Relaxed surfaces of Ge17Ni48Ag13 (P3)

Miller indices refer to the conventional cell with roughly a = 5.0 Å, c = 44.8 Å. A slab's termination, or an adsorbate's site, needn't be the most stable one. Unless it was free, the lattice is the bulk crystal's, which may come from another functional.

A (0001) slab (13 Ag, 17 Ge and 48 Ni atoms), relaxed in r2SCAN with the first 67 atoms held:
78
Lattice="4.9863 0 0 -2.4932 4.3183 0 0 0 56.8554" pbc="T T F"
Ni 2.493 0.004 11.942
Ni 1.25 2.157 11.942
Ni 3.736 2.157 11.942
Ge 0 0 12.096
Ni 1.259 0.727 14.024
Ni 3.728 0.727 14.024
Ge 0 2.879 13.99
Ni 2.493 2.865 14.024
Ni 0 1.443 16.052
Ge 2.493 1.439 16.081
Ni -1.244 3.597 16.052
Ni 1.244 3.597 16.052
Ge 0 0 18.093
Ni -1.245 2.16 18.103
Ni 1.245 2.16 18.103
Ni 0 4.316 18.103
Ni 1.246 0.719 20.143
Ni 3.74 0.719 20.143
Ge 0 2.879 20.148
Ni 2.493 2.88 20.143
Ni 0 1.439 22.186
Ge 2.493 1.439 22.184
Ni -1.247 3.599 22.186
Ni 1.247 3.599 22.186
Ge 0 0 24.229
Ni 2.493 0 24.228
Ni -1.247 2.159 24.228
Ni 1.247 2.159 24.228
Ni 1.247 0.72 26.27
Ni 3.74 0.72 26.27
Ge 0 2.879 26.27
Ni 2.493 2.879 26.27
Ni 0 1.44 28.312
Ge 2.493 1.439 28.313
Ni -1.246 3.599 28.312
Ni 1.246 3.599 28.312
Ge 0 0 30.354
Ni 2.493 0 30.355
Ni -1.246 2.159 30.355
Ni 1.246 2.159 30.355
Ni 1.246 0.72 32.396
Ni 3.74 0.72 32.396
Ge 0 2.879 32.4
Ni 2.493 2.879 32.396
Ni 0 1.438 34.44
Ge 2.493 1.439 34.435
Ni -1.248 3.599 34.44
Ni 1.248 3.599 34.44
Ge 0 0 36.495
Ni 2.493 0.002 36.479
Ni 1.248 2.158 36.479
Ni 3.738 2.158 36.479
Ni 1.251 0.721 38.53
Ni 3.736 0.723 38.53
Ge 0 2.879 38.505
Ni 2.492 2.874 38.53
Ge 2.493 1.439 40.608
Ni 0.001 1.453 40.557
Ni -1.236 3.591 40.557
Ni 1.235 3.593 40.557
Ge 0 0 42.494
Ni -1.24 2.16 42.643
Ni 1.242 2.164 42.643
Ni -0.002 4.312 42.643
Ag 2.493 1.439 44.964
Ag 0 2.879 44.979
Ag 0 0 45.064
Ag 0.83 1.453 7.221
Ag -1.65 2.873 7.221
Ag 0.82 4.311 7.221
Ag 0 0 9.524
Ag 2.493 1.439 9.621
Ag 0 2.879 9.639
Ag 1.666 0.019 47.402
Ag 4.137 1.433 47.402
Ag 1.676 2.866 47.402
Ge 0 0 49.546
Ag 0 2.879 49.679

A (0001) slab (13 Ag, 17 Ge and 48 Ni atoms), relaxed in r2SCAN with the first 67 atoms held:
78
Lattice="4.9863 0 0 -2.4932 4.3183 0 0 0 56.8541" pbc="T T F"
Ag 0 0 11.792
Ag 2.493 1.439 11.867
Ag 0 2.879 11.883
Ni 2.493 0.004 14.201
Ni 1.25 2.157 14.201
Ni 3.736 2.157 14.201
Ge 0 0 14.354
Ge 0 2.879 16.249
Ni 1.259 0.727 16.282
Ni 3.728 0.727 16.282
Ni 2.493 2.865 16.282
Ni 0 1.443 18.311
Ge 2.493 1.439 18.339
Ni -1.244 3.597 18.311
Ni 1.244 3.597 18.311
Ge 0 0 20.352
Ni -1.245 2.16 20.362
Ni 1.245 2.16 20.362
Ni 0 4.316 20.362
Ni 1.246 0.719 22.402
Ni 3.74 0.719 22.402
Ge 0 2.879 22.407
Ni 2.493 2.88 22.402
Ni 0 1.439 24.445
Ge 2.493 1.439 24.442
Ni -1.247 3.599 24.445
Ni 1.247 3.599 24.445
Ge 0 0 26.488
Ni 2.493 0 26.486
Ni -1.247 2.159 26.486
Ni 1.247 2.159 26.486
Ni 1.247 0.72 28.529
Ni 3.74 0.72 28.529
Ge 0 2.879 28.529
Ni 2.493 2.879 28.529
Ni 0 1.44 30.571
Ge 2.493 1.439 30.572
Ni -1.246 3.599 30.571
Ni 1.246 3.599 30.571
Ge 0 0 32.612
Ni 2.493 0 32.614
Ni -1.246 2.159 32.614
Ni 1.246 2.159 32.614
Ni 1.246 0.72 34.655
Ni 3.74 0.72 34.655
Ge 0 2.879 34.659
Ni 2.493 2.879 34.655
Ni 0 1.438 36.699
Ge 2.493 1.439 36.694
Ni -1.248 3.599 36.699
Ni 1.248 3.599 36.699
Ni 2.493 0.002 38.737
Ni 1.248 2.158 38.737
Ni 3.738 2.158 38.737
Ge 0 0 38.754
Ni 1.251 0.721 40.789
Ni 3.736 0.723 40.789
Ge 0 2.879 40.764
Ni 2.492 2.874 40.789
Ni 0.001 1.453 42.816
Ni -1.236 3.591 42.816
Ni 1.235 3.593 42.816
Ge 2.493 1.439 42.867
Ge 0 0 44.753
Ni -1.24 2.16 44.902
Ni 1.242 2.164 44.902
Ni -0.002 4.312 44.902
Ag 0 2.879 7.184
Ge 0 0 7.296
Ag 3.322 0.024 9.447
Ag 0.853 1.429 9.447
Ag 3.305 2.865 9.447
Ag 2.493 1.439 47.206
Ag 0 2.879 47.227
Ag 0 0 47.324
Ag 1.675 0.005 49.631
Ag 4.145 1.448 49.631
Ag 1.66 2.866 49.631
